Relaxed structures from a DFT study of an adlayer of CH on Al-terminated Al3Ti(110)

They can include metastable forms and reference structures, such as a clean host or a free molecule. Learned potentials proposed many of the starting structures, and made any amorphous part.

A slab (Al66C13H13Ti18), relaxed in rev-vdW-DF2 with the first 48 atoms held:
110
Lattice="10.842 0 0 -2.7105 12.9145 0 0 0 22.5" pbc="T T F"
Al 1.355 2.152 6
Al 4.066 2.152 6
Al 6.776 2.152 6
Al 9.487 2.152 6
Al -1.355 6.457 6
Al 1.355 6.457 6
Al 4.066 6.457 6
Al 6.776 6.457 6
Al -1.355 10.762 6
Al 1.355 10.762 6
Al 4.066 10.762 6
Al 6.776 10.762 6
Al 0 0 7.355
Ti 2.711 0 7.355
Al 5.421 0 7.355
Ti 8.132 0 7.355
Ti 0 4.305 7.355
Al 2.71 4.305 7.355
Ti 5.421 4.305 7.355
Al 8.132 4.305 7.355
Al 0 8.61 7.355
Ti 2.711 8.61 7.355
Al 5.421 8.61 7.355
Ti 8.131 8.61 7.355
Al 1.355 2.152 8.71
Al 4.066 2.152 8.71
Al 6.776 2.152 8.71
Al 9.487 2.152 8.71
Al -1.355 6.457 8.71
Al 1.355 6.457 8.71
Al 4.066 6.457 8.71
Al 6.776 6.457 8.71
Al -1.355 10.762 8.71
Al 1.355 10.762 8.71
Al 4.066 10.762 8.71
Al 6.776 10.762 8.71
Ti 0 0 10.066
Al 2.711 0 10.066
Ti 5.421 0 10.066
Al 8.132 0 10.066
Al 0 4.305 10.066
Ti 2.71 4.305 10.066
Al 5.421 4.305 10.066
Ti 8.132 4.305 10.066
Ti 0 8.61 10.066
Al 2.711 8.61 10.066
Ti 5.421 8.61 10.066
Al 8.131 8.61 10.066
Al 4.077 2.09 11.42
Al 6.76 2.077 11.424
Al 1.266 6.325 11.39
Al 4.028 6.404 11.426
Al 6.721 6.376 11.373
Al 9.394 6.505 11.379
Al -1.429 10.76 11.385
Al 4.027 10.829 11.444
Al 1.292 10.945 11.413
Al 1.329 2.194 11.469
Al 9.497 2.213 11.473
Al 6.701 10.717 11.454
Al 1.597 8.635 12.553
Al 8.006 12.816 12.602
Ti 5.365 4.215 12.745
Al 2.668 4.281 12.687
Ti 7.812 8.556 12.696
Al 8.111 4.19 12.844
Al 4.892 8.582 12.772
Al 2.73 12.851 12.823
Ti -0.089 4.418 12.89
Ti -0.239 12.838 13.07
Ti 5.446 12.88 13.204
Al -0.977 7.169 13.887
Al -0.619 10.046 13.9
Al 7.151 6.254 13.979
Al 4.119 2.049 14.139
Al 6.714 2.206 14.133
C 0.577 0.65 14.242
Al 9.995 2.173 14.203
Al 6.954 10.399 14.182
C 4.073 4.139 14.304
C 8.994 5.417 14.308
Al 4.414 6.279 14.283
C 5.888 7.743 14.34
C 0.583 8.394 14.311
Al 4.096 10.695 14.268
Al 1.665 2.267 14.501
C 8.548 9.056 14.485
C 5.357 0.664 14.831
C 8.335 1.486 14.809
Al 1.555 5.356 14.832
C -0.173 11.729 14.802
C 5.715 11.622 14.901
C 0.438 3.703 15.048
Ti 2.541 8.432 15.003
H 0.326 0.068 15.143
Al 1.695 11.841 15.227
H 3.723 4.158 15.347
H 9.032 4.896 15.279
H 5.911 8.264 15.316
H 0.583 8.752 15.385
H 6.231 0.571 15.498
C 2.898 6.562 15.65
H 8.595 8.929 15.584
H -0.825 11.889 15.677
C 2.813 10.291 15.765
H 8.309 1.135 15.853
H -0.186 3.734 15.963
H 5.678 11.934 15.954
H 3.264 6.224 16.639
H 3.391 10.473 16.692

A slab (Al66C13H13Ti18), relaxed in rev-vdW-DF2 with the first 48 atoms held:
110
Lattice="10.842 0 0 -2.7105 12.9145 0 0 0 22.5" pbc="T T F"
Al 1.355 2.152 6
Al 4.066 2.152 6
Al 6.776 2.152 6
Al 9.487 2.152 6
Al -1.355 6.457 6
Al 1.355 6.457 6
Al 4.066 6.457 6
Al 6.776 6.457 6
Al -1.355 10.762 6
Al 1.355 10.762 6
Al 4.066 10.762 6
Al 6.776 10.762 6
Al 0 0 7.355
Ti 2.711 0 7.355
Al 5.421 0 7.355
Ti 8.132 0 7.355
Ti 0 4.305 7.355
Al 2.71 4.305 7.355
Ti 5.421 4.305 7.355
Al 8.132 4.305 7.355
Al 0 8.61 7.355
Ti 2.711 8.61 7.355
Al 5.421 8.61 7.355
Ti 8.131 8.61 7.355
Al 1.355 2.152 8.71
Al 4.066 2.152 8.71
Al 6.776 2.152 8.71
Al 9.487 2.152 8.71
Al -1.355 6.457 8.71
Al 1.355 6.457 8.71
Al 4.066 6.457 8.71
Al 6.776 6.457 8.71
Al -1.355 10.762 8.71
Al 1.355 10.762 8.71
Al 4.066 10.762 8.71
Al 6.776 10.762 8.71
Ti 0 0 10.066
Al 2.711 0 10.066
Ti 5.421 0 10.066
Al 8.132 0 10.066
Al 0 4.305 10.066
Ti 2.71 4.305 10.066
Al 5.421 4.305 10.066
Ti 8.132 4.305 10.066
Ti 0 8.61 10.066
Al 2.711 8.61 10.066
Ti 5.421 8.61 10.066
Al 8.131 8.61 10.066
Al 4.08 6.399 11.335
Al 1.394 2.127 11.414
Al 4.138 2.143 11.393
Al 1.398 6.389 11.418
Al -1.351 6.513 11.401
Al 6.764 6.493 11.405
Al 4.061 10.644 11.364
Al -1.342 10.77 11.418
Al 6.789 10.794 11.382
Al 6.809 2.107 11.46
Al 9.518 2.298 11.533
Al 1.398 10.769 11.661
Ti 2.671 8.361 12.623
Al 2.654 4.125 12.73
Al 8.222 4.559 12.667
Al 0.026 8.498 12.67
Al 5.266 8.543 12.725
Al -2.287 12.91 12.705
Ti 8.086 8.686 12.804
Ti 5.511 4.326 12.878
Al 2.92 12.746 12.928
Ti 8.455 0.18 13.037
Ti 0.043 4.652 13.416
Al 4.152 6.372 14.028
Al 3.325 10.177 14.111
Al 6.142 10.794 14.079
Al 6.574 1.982 14.18
Al 1.128 2.191 14.164
C 7.145 3.914 14.226
C 4.351 11.757 14.238
Ti 2.9 0.125 14.349
C 3.876 4.359 14.332
Al 6.731 6.699 14.307
Al 9.281 6.751 14.313
C -1.153 8.918 14.292
C 6.534 8.867 14.25
Al -1.803 10.898 14.345
C 7.507 12.185 14.306
Al 9.046 2.823 14.384
C 4.921 0.939 14.479
Al 1.575 7.063 14.529
C 8.245 1.154 14.804
Al 0.641 9.874 14.924
Al 3.889 2.531 14.987
C -0.09 3.422 15.008
C 0.084 5.978 15.047
C 2.256 8.884 15.148
H 7.219 4.371 15.233
H 3.223 4.709 15.167
H 4.213 12.218 15.227
H 7.618 12.776 15.23
H 6.281 8.694 15.319
H 5.087 0.35 15.414
H -1.217 8.612 15.366
C -0.251 11.476 15.484
C 2.348 1.541 15.608
H 8.324 0.718 15.81
H 2.878 8.663 16.032
H 0.07 3.54 16.087
H -0.029 5.676 16.097
H 1.778 1.664 16.536
H -0.399 11.666 16.558
